Relaxed structures: Fm-3m Ca(100) on P63/mmc WS2(0001)

3 cells of Ca(100) on 5 of WS2(0001), with [001] along [1-100]; the film is strained by −1.2% and −5.0% in the plane and +4.2% along its normal. The learned potential PET-MAD placed the film on the substrate, for up to three pairs of terminations. DFT then relaxed up to 6 Å on each side of the interface, with the rest of the substrate held and the rest of the film rigid, and the same atoms of each slab alone.

The interface (Ca15S40W20), relaxed in r2SCAN+rVV10:
75
Lattice="0 5.4861 0 -7.9185 -2.7431 0 0 0 50.4" pbc="T T F"
S -6.334 -1.83 7.489
S -7.917 0.913 7.489
S -4.75 0.913 7.489
S -1.582 0.913 7.489
S -3.166 3.656 7.489
W -4.752 -0.916 9.05
W -6.335 1.827 9.05
W -3.168 1.827 9.05
W -0.001 1.827 9.05
W -1.584 4.57 9.05
S -6.335 -1.829 10.613
S -4.751 0.914 10.613
S -1.584 0.914 10.613
S -3.167 3.657 10.613
S 0 3.657 10.613
S -4.751 -0.914 13.665
S -6.335 1.829 13.665
S -3.167 1.829 13.665
S 0 1.829 13.665
S -1.584 4.572 13.665
W -6.335 -1.829 15.227
W -4.751 0.914 15.227
W -1.584 0.914 15.227
W -3.167 3.657 15.227
W 0 3.657 15.227
S -4.751 -0.914 16.789
S -6.335 1.829 16.789
S -3.167 1.829 16.789
S 0 1.829 16.789
S -1.584 4.572 16.789
S -6.335 -1.829 19.875
S -4.751 0.914 19.875
S -1.584 0.914 19.875
S -3.167 3.657 19.875
S 0 3.657 19.875
W -4.751 -0.914 21.437
W -6.335 1.829 21.437
W -3.167 1.829 21.437
W 0 1.829 21.437
W -1.584 4.572 21.437
S -6.335 -1.829 22.999
S -4.751 0.914 22.999
S -1.584 0.914 22.999
S -3.167 3.657 22.999
S 0 3.657 22.999
S -3.173 1.827 26.044
S -7.907 -0.913 26.075
S -4.768 -0.912 26.061
S -6.351 1.83 26.077
S -1.579 4.575 26.053
W -6.331 -1.832 27.646
W -4.754 0.919 27.624
W -1.584 0.917 27.619
W -3.17 3.66 27.607
W -0.016 3.656 27.64
S -4.72 -0.904 29.242
S -6.341 1.79 29.248
S -3.162 1.867 29.201
S -1.627 4.596 29.231
S -0.009 1.8 29.256
Ca -6.031 3.389 31.52
Ca -3.346 0.496 31.61
Ca -0.617 3.349 31.564
Ca -0.691 0.575 34.447
Ca -3.333 3.299 34.434
Ca -5.968 0.581 34.451
Ca -3.331 0.567 37.347
Ca -5.971 3.31 37.347
Ca -0.692 3.31 37.347
Ca -5.97 0.568 40.216
Ca -0.691 0.568 40.216
Ca -3.331 3.311 40.216
Ca -3.328 0.57 43.009
Ca -5.967 3.313 43.009
Ca -0.688 3.313 43.009

The strained slab of Fm-3m Ca(100) alone (Ca15), relaxed in r2SCAN+rVV10:
15
Lattice="0 5.4861 0 -7.9185 -2.7431 0 0 0 25.6" pbc="T T F"
Ca -3.334 0.577 7.141
Ca -5.974 3.32 7.141
Ca -0.695 3.32 7.141
Ca -5.977 0.575 9.933
Ca -0.698 0.575 9.933
Ca -3.337 3.318 9.933
Ca -3.338 0.574 12.797
Ca -5.977 3.317 12.797
Ca -0.698 3.317 12.797
Ca -5.977 0.575 15.666
Ca -0.698 0.575 15.666
Ca -3.337 3.318 15.666
Ca -3.335 0.577 18.459
Ca -5.974 3.32 18.459
Ca -0.695 3.32 18.459
